Relaxed structures: amorphous SiO2/HfO2 with an oxide layer of 50% Bi and 50% Ta

Each slab has the added oxide between SiO2 below and HfO2 above. Learned potentials melted, quenched and relaxed it. DFT then relaxed only its middle, for up to 12 steps.

A slab (Bi4Hf24O112Si24Ta4), relaxed in r2SCAN:
168
Lattice="10.5 0 0 0 10.5 0 0 0 30" pbc="T T F"
O 3.967 4.629 5.274
O 3.258 1.998 5.51
O 1.226 3.705 5.566
O 4.621 7.228 5.607
Si 2.859 3.557 5.87
O 6.643 5.344 5.937
Si 5.016 5.669 6.021
O 9.648 1.973 6.338
O 9.304 4.615 6.318
O 6.356 9.007 6.272
O 3.869 9.921 6.326
O 8.404 7.239 6.375
Si 10.417 3.417 6.548
Si 4.815 8.59 6.542
O 8.76 9.915 6.499
Si 8.084 5.656 6.702
Si 3.644 0.997 6.756
Si 7.81 8.662 6.904
Si 8.967 0.831 7.287
O 5.014 1.647 7.345
O 2.965 3.715 7.481
O 4.716 5.544 7.599
O 7.546 1.38 7.845
O 2.458 1.23 7.899
O 0.539 3.223 8.067
O 4.599 8.04 8.071
O 8.011 5.58 8.331
O 2.336 6.853 8.255
Si 2.073 2.758 8.433
Si 6.07 1.26 8.492
Si 3.93 6.607 8.497
O 7.625 8.585 8.537
O 9.85 0.458 8.581
O 5.637 10.237 8.861
O 10.43 6.488 9.055
O 0.984 8.976 9.146
Si 1.231 7.392 9.317
Si 9.037 5.842 9.558
Si 6.573 9.156 9.621
O 5.929 2.134 9.816
Si 0.159 10.22 9.8
O 2.578 3.151 9.919
O 4.071 6.094 10.015
O 9.253 4.343 10.13
O 5.739 8.064 10.45
O 1.021 0.946 10.46
O 7.397 9.996 10.736
O 8.499 6.761 10.798
O 1.786 7.133 10.829
O 9.97 9.543 11.13
Si 3.121 6.363 11.302
Si 5.982 2.357 11.407
Si 3.036 3.404 11.458
Si 8.851 3.698 11.542
O 7.322 3.207 11.659
O 9.922 2.566 11.831
O 4.59 3.082 11.77
Si 0.754 1.656 11.919
O 2.763 4.931 11.927
Si 5.558 7.646 12.018
O 6.409 6.284 12.238
Si 8.046 6.358 12.32
O 3.98 7.325 12.306
Si 7.024 10.186 12.299
O 6.143 1.051 12.368
O 2.071 2.471 12.352
O 8.83 4.938 12.613
O 6.058 8.976 12.823
Si 9.976 9.771 12.769
O 0.463 0.538 13.024
O 8.406 10.21 13.139
O 8.296 7.259 13.586
O 0.025 8.641 13.75
O 9.671 2.751 14.776
O 5.161 7.195 14.93
Bi 8.206 4.441 15.13
Bi 3.222 8.053 15.184
O 2.421 5.867 15.404
Bi 9.267 7.844 15.371
O 9.966 5.706 15.476
O 3.537 10.385 15.554
O 7.462 6.142 16.282
O 8.559 0.639 16.404
Ta 9.832 2.062 16.45
Bi 6.538 0.095 16.519
O 1.028 1.075 16.495
Ta 1.109 5.623 16.601
O 4.146 2.444 16.666
Ta 5.743 6.752 16.675
Ta 2.904 1.048 16.795
O 7.252 8.648 16.795
O 8.282 3.317 16.942
O 0.62 3.688 16.93
O 4.726 5.227 16.989
O 0.886 7.544 16.967
O 4.287 8.193 17.051
Hf 4.621 3.624 18.315
O 3.147 10.448 18.327
O 1.959 5.293 18.354
O 6.155 2.182 18.616
O 9.533 9.803 18.639
O 6.091 10.029 18.6
O 9.763 2.069 18.663
O 2.636 2.485 18.735
O 6.369 4.669 18.711
O 6.027 7.344 18.708
O 9.408 7.318 18.758
O 9.607 4.633 18.861
Hf 0.615 8.493 18.883
Hf 7.93 3.472 19.046
Hf 7.83 8.679 19.004
Hf 0.853 3.551 19.084
O 2.563 7.837 19.065
Hf 4.354 8.725 19.075
O 4.182 4.941 19.933
O 1.038 10.192 20.074
Hf 9.685 0.707 20.191
Hf 6.083 0.906 20.246
Hf 2.72 0.992 20.225
Hf 2.565 6.149 20.228
Hf 6.076 5.96 20.281
Hf 9.541 6.002 20.324
O 7.836 10.157 20.421
O 4.359 10.168 20.511
O 7.901 2.158 20.646
O 0.928 4.908 20.614
O 7.836 4.876 20.642
O 0.87 2.158 20.699
O 4.421 2.194 20.693
O 0.68 7.45 20.658
O 4.421 7.381 20.722
O 7.742 7.427 20.679
O 2.606 1.032 22.369
O 6.103 1.034 22.367
O 9.602 1.031 22.364
O 2.606 6.282 22.367
O 6.099 6.282 22.369
O 9.604 6.281 22.365
O 2.607 3.559 22.56
O 6.101 3.56 22.561
O 9.606 3.557 22.56
O 2.607 8.808 22.561
O 6.102 8.81 22.559
O 9.604 8.809 22.56
Hf 0.856 2.443 22.847
Hf 7.853 2.443 22.849
Hf 0.854 7.694 22.846
Hf 4.355 7.692 22.85
Hf 7.853 7.694 22.849
Hf 4.354 2.442 22.852
Hf 9.606 5.029 23.948
Hf 9.605 10.281 23.949
Hf 2.606 5.028 23.951
Hf 6.103 5.028 23.953
Hf 2.607 10.278 23.952
Hf 6.105 10.279 23.951
O 0.851 1.074 24.321
O 4.358 1.072 24.327
O 7.856 1.073 24.324
O 0.852 6.322 24.318
O 4.354 6.321 24.325
O 7.856 6.32 24.319
O 0.857 3.88 24.375
O 4.353 3.878 24.382
O 7.854 3.879 24.375
O 0.857 9.133 24.373
O 4.355 9.129 24.378
O 7.853 9.131 24.375

A slab (Bi4Hf24O112Si24Ta4), relaxed in r2SCAN:
168
Lattice="10.5 0 0 0 10.5 0 0 0 30" pbc="T T F"
O 2.502 4.258 5.227
O 5.231 5.897 5.45
O 10.445 3.09 5.646
Si 3.899 4.96 5.877
O 7.493 2.953 6.071
O 7.966 6.501 6.106
Si 1.437 3.488 6.24
O 4.702 3.563 6.205
Si 9.06 3.06 6.586
Si 6.396 6.218 6.593
O 0.376 6.528 6.619
O 3.147 6.063 6.85
O 2.119 2.193 6.905
Si 6.14 3.351 6.954
Si 9.309 6.097 6.989
O 9.16 4.525 7.231
O 5.918 7.503 7.449
O 6.425 4.864 7.531
Si 1.668 5.991 7.54
O 9.197 1.808 7.62
O 1.319 4.409 7.6
O 5.834 2.175 8.023
O 5.696 10.062 8.188
O 3.481 0.656 8.269
O 9.209 6.753 8.437
Si 2.323 1.757 8.457
Si 6.169 8.598 8.609
Si 5.029 0.92 8.688
O 7.749 8.847 8.8
O 0.892 1.212 8.979
O 1.892 6.64 9.02
Si 9.854 1.72 9.102
Si 8.863 7.906 9.476
O 2.905 2.722 9.645
O 9.807 3.231 9.667
O 10.122 8.835 9.857
O 5.55 8.056 9.984
O 9.102 0.72 10.111
O 5.052 1.293 10.279
Si 1.644 6.294 10.622
O 0.3 5.386 10.816
Si 3.811 2.154 10.885
O 8.342 7.322 10.868
Si 9.907 10.048 10.91
Si 9.692 4.173 10.96
O 8.188 4.781 11.104
O 0.849 0.082 11.326
O 2.951 5.566 11.296
O 1.592 7.649 11.547
Si 5.646 7.96 11.596
O 4.32 3.434 11.743
O 3.092 1.154 11.92
Si 7.881 6.173 11.906
O 6.273 6.517 12.067
O 4.142 8.259 12.053
O 9.117 9.635 12.246
O 9.855 3.2 12.251
O 6.525 9.145 12.255
O 1.826 3.576 12.435
Si 3.186 4.419 12.424
Si 1.771 0.485 12.556
Si 2.67 8.134 12.676
Si 7.745 9.811 13.078
O 7.467 0.856 13.341
Si 0.575 3.03 13.306
O 8.713 6.177 13.274
O 2.231 9.607 13.28
O 0.978 1.462 13.576
Bi 6.014 2.258 13.674
O 3.556 4.722 13.965
O 2.837 7.233 13.968
O 7.914 9.073 14.525
O 0.28 3.886 14.609
O 4.615 1.158 14.822
O 7.18 3.064 15.229
Bi 9.452 5.467 15.163
Ta 3.072 5.997 15.477
O 0.907 6.45 15.569
Bi 3.847 9.81 15.662
O 4.793 6.038 16.112
O 7.195 6.801 16.199
Ta 7.72 8.575 16.319
O 9.576 7.909 16.53
O 5.823 9.304 16.487
O 2.839 7.562 16.62
O 1.579 2.172 16.687
Bi 3.664 2.7 16.686
O 9.312 2.406 16.907
O 2.556 4.784 16.925
O 1.582 9.63 16.924
Ta 0.932 7.806 17.014
Ta 7.359 2.848 17.085
O 6.416 1.292 17.463
O 5.792 3.938 17.472
O 8.156 4.793 17.521
O 3.783 0.499 17.567
Si 0.272 2.348 17.556
O 8.327 9.939 17.558
Hf 6.111 5.897 17.678
Hf 5.826 10.065 18.441
O 1.03 6.519 18.484
O 6.818 7.988 18.518
O 0.292 1.061 18.653
O 0.388 3.574 18.744
O 3.515 3.227 18.79
Hf 2.308 10.124 18.843
Hf 2.471 4.988 18.994
O 4.239 6.088 19.015
O 0.486 8.901 18.966
O 4.008 8.99 19.001
O 7.776 2.799 19.174
Hf 9.312 10.164 19.287
Hf 8.691 4.653 19.442
O 6.975 5.687 19.77
O 7.336 10.256 19.858
O 5.235 0.905 20.003
O 9.38 6.375 20.218
O 2.268 1.054 20.268
Hf 0.588 7.424 20.432
Hf 7.505 7.539 20.397
Hf 3.897 7.551 20.433
Hf 0.481 2.294 20.497
Hf 3.949 2.328 20.509
Hf 7.148 1.676 20.632
O 9.293 1.087 20.722
O 2.237 6.234 20.655
O 2.171 3.567 20.939
O 9.248 8.749 20.872
O 2.237 8.791 20.865
O 5.726 3.217 21.038
O 9.473 3.652 21.026
O 5.716 8.295 21.01
O 0.487 2.269 22.612
O 3.985 2.269 22.612
O 7.487 2.272 22.611
O 0.488 7.52 22.614
O 3.986 7.52 22.615
O 7.49 7.521 22.614
O 0.493 4.797 22.809
O 3.991 4.796 22.808
O 7.492 4.798 22.806
O 0.491 10.045 22.808
O 3.99 10.045 22.808
O 7.491 10.047 22.805
Hf 2.241 3.681 23.098
Hf 5.742 3.683 23.096
Hf 9.242 3.683 23.096
Hf 2.24 8.932 23.1
Hf 5.741 8.933 23.097
Hf 9.241 8.933 23.098
Hf 0.491 1.018 24.196
Hf 3.992 1.018 24.197
Hf 7.492 1.019 24.195
Hf 0.493 6.268 24.198
Hf 3.993 6.266 24.198
Hf 7.493 6.267 24.198
O 2.237 2.311 24.571
O 5.739 2.312 24.567
O 9.238 2.312 24.567
O 2.244 5.12 24.623
O 5.744 5.121 24.622
O 9.242 5.121 24.622
O 2.238 7.561 24.573
O 5.739 7.562 24.57
O 9.241 7.562 24.571
O 2.242 10.37 24.622
O 5.743 10.371 24.621
O 9.241 10.371 24.622

A slab (Bi4Hf24O112Si24Ta4), relaxed in r2SCAN:
168
Lattice="10.5 0 0 0 10.5 0 0 0 30" pbc="T T F"
O 4.016 4.548 5.464
O 9.2 5.596 5.535
O 5.059 8.904 5.544
O 1.372 5.433 5.583
O 3.246 7.139 5.643
O 6.581 5.103 5.67
O 7.426 7.683 5.709
O 5.934 2.507 5.827
O 7.062 10.428 5.782
O 8.515 2.015 5.931
O 2.529 9.743 5.922
O 0.161 3.307 6.103
Si 5.436 4.038 6.135
Si 2.9 5.617 6.051
Si 7.759 6.128 6.118
O 0.315 0.647 6.233
Si 3.629 8.592 6.215
Si 6.535 8.962 6.21
Si 0.003 4.905 6.256
Si 7.073 1.446 6.361
Si 9.963 1.967 6.633
Si 1.467 10.311 7.006
O 2.956 5.472 7.676
O 7.894 6.068 7.729
O 0.84 8.974 7.725
O 5.168 4.098 7.75
O 6.391 8.9 7.849
O 10.377 5.223 7.855
O 3.792 8.636 7.851
O 7.075 1.338 7.979
O 2.117 0.875 8.08
O 5.305 6.587 8.21
O 9.82 1.981 8.253
Si 4.356 5.309 8.474
O 4.625 1.343 8.559
Si 5.158 8.145 8.592
Si 9.157 5.873 8.708
Si 0.04 8.731 9.128
Si 6.098 1.585 9.217
O 9.706 7.341 9.195
O 9.642 10.069 9.22
Si 3.168 1.187 9.259
Si 9.84 1.121 9.636
O 6.585 3.027 9.772
O 8.517 4.989 9.935
O 2.84 2.614 9.972
O 4.125 5.326 10.065
O 5.291 8.412 10.129
O 3.044 0.003 10.381
O 6.12 0.546 10.442
O 0.641 1.513 10.54
O 0.982 8.777 10.451
O 8.683 1.263 10.741
Si 7.393 4.069 10.694
Si 1.649 2.687 11.096
O 0.977 4.143 11.266
Si 2.197 9.441 11.285
O 6.241 4.824 11.502
Si 4.776 5.453 11.558
O 3.189 8.188 11.56
Si 4.79 8.284 11.643
O 8.129 3.332 11.93
Si 5.847 0.489 12.024
O 5.223 6.875 12.219
Si 8.449 1.758 12.267
O 4.679 1.501 12.38
O 2.245 2.279 12.55
O 3.602 4.899 12.505
O 5.412 9.505 12.461
Bi 1.652 5.566 12.686
O 7.173 0.93 12.817
O 1.855 9.947 12.785
Si 3.538 1.943 13.424
O 9.507 1.85 13.451
O 4.175 3.197 14.248
Bi 9.168 3.96 14.256
O 1.237 4.299 14.347
O 3.014 7.832 14.44
O 3.25 0.85 14.566
O 0.389 8.659 14.601
Ta 2.102 9.454 14.665
O 7.063 3.922 14.938
Ta 5.318 4.068 15.436
O 9.879 5.635 15.894
O 9.953 3.025 16.007
O 4.822 5.803 15.976
O 1.416 0.393 16.096
Hf 10.493 7.489 16.243
O 3.842 9.578 16.157
Ta 0.979 4.374 16.279
O 1.976 6.007 16.311
Hf 3.555 7.395 16.442
Bi 9.964 0.621 16.824
Hf 3.255 0.88 16.796
O 5.146 2.87 16.841
O 1.723 8.438 16.759
O 9.098 8.741 16.777
O 2.164 2.996 16.912
O 0.427 4.579 18.342
O 0.032 7.263 18.423
O 2.839 10.243 18.449
O 3.438 7.418 18.467
O 7.556 10.265 18.533
O 0.205 1.938 18.571
O 6.836 4.734 18.581
O 7.089 7.451 18.613
O 3.486 4.644 18.734
O 0.029 9.884 18.674
Bi 8.652 3.269 18.804
Hf 8.691 8.485 18.814
O 3.748 2.003 18.861
Hf 5.225 3.556 18.865
Hf 1.718 8.5 18.874
Hf 1.914 3.224 19.056
O 6.484 2.111 19.486
Hf 0.068 5.882 20.102
Hf 6.969 6.15 20.103
Hf 3.411 0.511 20.22
Ta 7.148 0.478 20.179
Hf 0.058 0.673 20.244
Hf 3.591 6.076 20.206
O 8.791 1.699 20.37
O 8.885 7.026 20.366
O 1.745 7.06 20.37
O 1.802 1.781 20.53
O 8.939 4.484 20.497
O 5.247 7.037 20.528
O 5.334 10.257 20.549
O 5.197 4.448 20.675
O 1.691 4.49 20.651
O 1.8 9.706 20.657
O 8.747 9.715 20.671
O 0.037 0.403 22.317
O 3.537 0.403 22.315
O 7.04 0.402 22.312
O 0.039 5.651 22.302
O 3.538 5.651 22.303
O 7.04 5.652 22.302
O 0.037 3.124 22.503
O 3.539 3.122 22.502
O 7.036 3.123 22.503
O 0.038 8.376 22.507
O 3.538 8.377 22.507
O 7.037 8.376 22.506
Hf 1.788 4.237 22.784
Hf 5.287 4.237 22.786
Hf 8.787 4.238 22.785
Hf 1.788 9.491 22.799
Hf 5.289 9.489 22.797
Hf 8.788 9.49 22.798
Hf 0.036 1.655 23.898
Hf 3.538 1.654 23.897
Hf 7.037 1.652 23.896
Hf 0.037 6.898 23.889
Hf 3.537 6.899 23.889
Hf 7.037 6.899 23.889
O 1.789 0.357 24.274
O 5.292 0.355 24.271
O 8.786 0.357 24.273
O 1.788 2.799 24.314
O 5.286 2.797 24.317
O 8.786 2.799 24.315
O 1.787 5.603 24.259
O 5.289 5.603 24.259
O 8.79 5.604 24.259
O 1.788 8.043 24.318
O 5.286 8.043 24.319
O 8.786 8.044 24.318

A slab (Bi4Hf24O112Si24Ta4), relaxed in r2SCAN:
168
Lattice="10.5 0 0 0 10.5 0 0 0 30" pbc="T T F"
O 6.726 3.791 5.309
O 4.233 2.712 5.378
O 1.91 1.123 5.768
O 9.252 4.657 5.805
Si 5.255 3.833 5.994
O 4.84 5.424 5.972
O 0.233 6.815 6.122
O 0.331 9.541 6.144
Si 3.357 1.663 6.295
Si 7.985 3.82 6.337
O 4.16 0.255 6.522
O 8.543 8.26 6.597
O 8.288 2.269 6.655
Si 10.364 5.351 6.76
Si 10.164 8.204 6.757
Si 1.011 0.326 6.869
O 1.026 4.237 6.903
O 6.202 9.382 6.996
O 4.175 7.852 7.128
Si 4.406 6.244 7.338
Si 4.647 9.438 7.376
O 10.489 1.35 7.575
O 2.946 2.609 7.576
O 5.408 3.419 7.59
Si 7.622 9.087 7.65
O 7.623 4.59 7.727
O 3.037 5.492 7.729
Si 8.918 1.454 7.893
Si 2.288 4.052 7.904
O 8.337 10.475 7.987
O 1.908 10.267 8.094
O 9.9 5.67 8.292
O 10.433 8.205 8.371
O 5.475 5.844 8.547
Si 6.268 4.406 8.58
O 4.267 9.809 8.917
O 7.386 8.302 9.035
O 8.599 2.178 9.291
Si 10.288 6.881 9.298
O 2.032 4.001 9.51
Si 2.732 9.906 9.464
O 6.674 3.84 10.027
O 1.079 6.395 10.045
O 2.612 8.504 10.257
O 2.601 0.591 10.546
O 9.212 7.258 10.453
Si 7.951 2.934 10.558
Si 7.782 8 10.573
Si 1.877 5.142 10.658
O 3.218 5.946 11.109
Bi 5.98 0.344 11.188
O 9.156 3.749 11.239
O 6.748 7.007 11.309
O 7.657 9.462 11.348
Si 3.03 7.522 11.515
O 7.345 1.828 11.557
O 0.642 1.962 11.639
O 1.099 4.508 11.905
Si 1.899 1.002 11.974
Si 10.47 3.366 12.14
O 4.466 7.956 12.163
O 1.808 7.645 12.562
Si 5.87 7.212 12.678
O 1.353 10.196 12.733
O 3.045 1.737 12.852
O 9.784 8.534 13.128
O 5.421 0.579 13.182
Si 0.875 8.743 13.311
O 5.633 5.816 13.43
O 10.026 3.234 13.66
O 6.637 8.256 13.654
Si 4.372 1.691 13.827
Bi 8.174 9.689 13.799
O 4.979 3.161 13.958
O 1.229 8.667 14.871
Ta 5.486 4.707 15.046
O 4.007 1.096 15.298
O 7.287 3.745 15.257
O 9.001 5.799 15.273
Hf 9.485 3.832 15.447
O 3.614 5.127 15.356
O 8.072 8.912 15.875
O 0.934 4.376 15.957
O 6.348 6.338 15.965
Bi 4.969 9.728 15.973
O 8.944 1.864 16.119
Ta 8.097 6.991 16.334
Si 2.333 5.101 16.398
O 6.602 0.64 16.523
Bi 1.881 1.243 16.792
O 2.206 6.732 16.773
Ta 1.292 8.435 16.776
O 2.779 9.868 16.804
O 5.372 3.761 16.855
O 0.193 10.318 16.918
Hf 7.037 2.565 16.966
O 10.077 7.617 16.968
Hf 8.709 0.11 17.369
O 8.776 3.953 17.53
O 2.843 4.243 17.676
O 5.322 9.152 18.069
O 8.075 6.64 18.173
O 3.004 1.365 18.6
O 0.575 2.317 18.611
O 8.112 1.576 18.666
O 1.1 8.592 18.742
O 5.576 2.183 18.84
Hf 4.47 4.02 18.829
O 5.846 5.513 18.841
O 8.813 9.333 18.836
Ta 9.909 3.766 19.014
O 0.289 5.41 18.963
Hf 9.72 7.576 19.115
Hf 4.928 7.353 19.165
Hf 4.523 0.154 19.41
O 3.415 6.098 19.498
O 3.704 8.771 19.899
O 8.413 3.797 20.224
O 3.07 3.634 20.318
Hf 1.864 1.953 20.361
Hf 6.983 2.126 20.362
Hf 1.821 5.391 20.426
Hf 7.216 5.609 20.448
Hf 1.856 9.194 20.52
O 8.743 6.773 20.622
O 0.631 0.292 20.829
O 5.941 0.434 20.776
O 5.907 3.8 20.849
O 5.88 7.17 20.838
O 3.166 0.425 20.852
O 0.579 3.683 20.857
O 0.916 7.276 20.852
O 1.828 2.014 22.536
O 7.078 2.017 22.535
O 1.825 5.505 22.537
O 7.077 5.507 22.537
O 1.824 9.005 22.533
O 7.074 9.01 22.532
O 4.55 2.007 22.736
O 9.799 2.008 22.73
O 4.548 5.505 22.736
O 9.798 5.507 22.733
O 4.545 9.003 22.73
O 9.797 9.009 22.724
Hf 0.411 0.258 23.015
Hf 5.659 0.255 23.017
Hf 0.414 3.758 23.02
Hf 5.665 3.757 23.023
Hf 0.411 7.257 23.016
Hf 5.66 7.255 23.019
Hf 3.076 2.004 24.123
Hf 8.326 2.006 24.119
Hf 3.074 5.502 24.125
Hf 8.326 5.507 24.122
Hf 3.073 9.001 24.12
Hf 8.325 9.007 24.115
O 4.218 0.249 24.543
O 1.778 0.259 24.489
O 7.029 0.261 24.489
O 9.47 0.255 24.54
O 1.781 3.757 24.497
O 4.224 3.753 24.549
O 7.032 3.76 24.499
O 9.473 3.756 24.543
O 1.777 7.254 24.492
O 4.219 7.254 24.547
O 7.029 7.262 24.49
O 9.47 7.26 24.541

A slab (Bi4Hf24O112Si24Ta4), relaxed in r2SCAN:
168
Lattice="10.5 0 0 0 10.5 0 0 0 30" pbc="T T F"
O 2.177 1.953 5.124
O 4.917 3.121 5.386
O 10.025 1.533 5.542
O 7.594 2.522 5.639
O 1.139 9.95 5.644
O 7.888 10.375 5.771
Si 1.027 1.058 5.903
Si 3.613 2.255 5.897
O 4.228 0.771 6.071
Si 8.544 1.323 6.187
Si 6.32 3.353 6.223
O 6.665 4.953 6.231
O 7.317 7.693 6.168
O 0.892 7.412 6.383
O 9.104 5.886 6.504
O 3.289 8.769 6.522
O 0.946 4.78 6.725
Si 1.653 8.799 6.691
Si 7.544 6.204 6.811
Si 7.343 9.203 6.771
Si 0.102 6.146 7.033
Si 4.272 9.977 7.041
O 3.107 3.1 7.197
O 5.803 9.532 7.163
O 1.308 1.248 7.508
O 6.145 2.661 7.702
Si 2.081 4.221 7.733
O 8.712 1.345 7.832
O 3.034 5.487 8.088
O 8.376 9.32 8.052
O 1.35 9.315 8.233
O 3.615 0.023 8.426
O 7.179 6.339 8.39
Si 2.012 0.276 8.62
O 5.211 4.816 8.597
O 10.498 6.438 8.613
Si 8.544 0.18 8.956
Si 5.643 3.345 9.069
O 1.148 4.086 9.133
Si 4.099 5.762 9.235
O 4.438 2.487 9.707
Si 0.137 5.25 9.749
Si 7.534 5.356 9.726
O 4.707 7.2 9.699
O 7.19 0.335 9.887
O 9.072 4.891 9.906
O 9.802 10.456 9.948
O 2.025 1.12 9.999
O 6.897 3.834 9.971
O 3.602 5.1 10.606
Si 3.258 1.937 10.697
O 6.998 6.371 10.873
Si 5.626 7.227 11.08
O 0.603 5.705 11.25
Si 6.912 10.166 11.342
O 6.016 8.797 11.375
Si 9.888 10.293 11.584
O 3.966 0.865 11.7
O 2.71 3.08 11.704
O 8.358 9.78 11.979
O 10.373 1.188 12.159
O 4.862 6.471 12.309
O 0.264 9.12 12.257
O 5.211 3.151 12.384
Ta 3.942 4.628 12.411
O 6.374 0.718 12.45
Si 5.015 1.561 12.75
Si 0.836 5.716 12.854
O 2.29 5.081 13.241
Bi 1.444 1.562 13.509
O 0.999 7.186 13.512
O 10.239 4.894 13.738
Si 0.491 8.719 13.872
O 7.294 6.578 14.01
O 4.447 1.417 14.23
O 4.672 4.813 14.319
Bi 7.25 8.753 14.265
O 1.386 10.052 14.355
O 10.327 2.332 14.539
O 9.434 8.702 14.552
Si 10.227 3.854 15.01
Ta 5.927 5.961 15.079
O 5.262 7.655 15.485
O 0.915 8.299 15.698
O 5.903 10.248 15.85
O 1.102 4.163 15.926
O 8.951 3.838 15.999
Bi 2.186 6.444 16.024
O 2.042 1.428 16.152
Bi 5.054 1.747 16.277
O 7.692 8.355 16.313
O 6.658 5.226 16.61
O 10.206 6.364 16.648
Ta 9.576 8.21 16.606
Hf 1.796 9.993 16.616
O 3.264 8.525 16.713
Ta 5.091 9.034 17.041
O 3.694 5.555 17.216
O 10.293 9.818 17.269
O 3.925 0.245 17.407
Hf 1.576 2.878 17.419
O 7.018 1.749 17.705
Hf 8.565 2.961 17.746
O 10.315 1.993 17.817
O 3.476 2.81 18.188
O 5.567 7.474 18.293
O 1.419 7.359 18.376
Hf 6.904 5.891 18.512
O 8.871 7.521 18.474
Hf 10.441 5.881 18.61
O 1.454 4.584 18.668
O 8.654 4.776 18.665
O 5.775 9.848 18.71
O 1.765 10.26 18.746
Hf 3.62 4.823 18.994
O 5.579 4.67 19.192
O 8.709 10.197 19.297
Hf 3.409 0.977 19.449
Hf 10.481 0.64 19.506
Hf 7.008 0.768 19.602
O 1.654 2.061 19.74
O 8.657 2.218 19.756
O 5.226 1.81 19.925
Hf 1.87 8.2 20.113
Hf 5.404 8.294 20.22
O 3.613 9.307 20.233
O 3.411 6.513 20.312
Hf 8.788 8.395 20.319
O 7.038 6.738 20.4
O 10.433 6.649 20.454
O 0.166 9.259 20.508
O 6.973 9.334 20.815
O 3.481 3.942 21.124
O 10.49 3.951 21.29
O 7.003 3.96 21.361
O 3.355 1.398 21.531
O 10.451 1.369 21.505
O 7.046 1.467 21.584
Hf 1.702 2.925 21.715
Hf 5.295 2.93 21.701
Hf 8.741 2.966 21.743
O 1.722 7.395 22.139
O 5.224 7.394 22.134
O 8.737 7.391 22.138
Hf 3.494 5.86 22.336
Hf 6.999 5.858 22.336
Hf 10.494 5.857 22.337
O 1.743 4.872 22.834
O 5.244 4.874 22.833
O 8.743 4.868 22.843
O 1.727 9.965 22.816
O 5.233 9.967 22.804
O 8.727 9.961 22.819
Hf 3.474 0.566 23.353
Hf 6.976 0.566 23.364
Hf 10.473 0.564 23.363
O 1.733 1.902 23.518
O 5.232 1.901 23.52
O 8.734 1.898 23.536
Hf 1.73 8.297 23.945
Hf 5.231 8.302 23.939
Hf 8.733 8.294 23.946
O 3.484 7.047 24.077
O 6.984 7.049 24.074
O 10.484 7.043 24.083
O 3.486 9.488 24.656
O 6.973 9.487 24.665
O 10.479 9.484 24.664
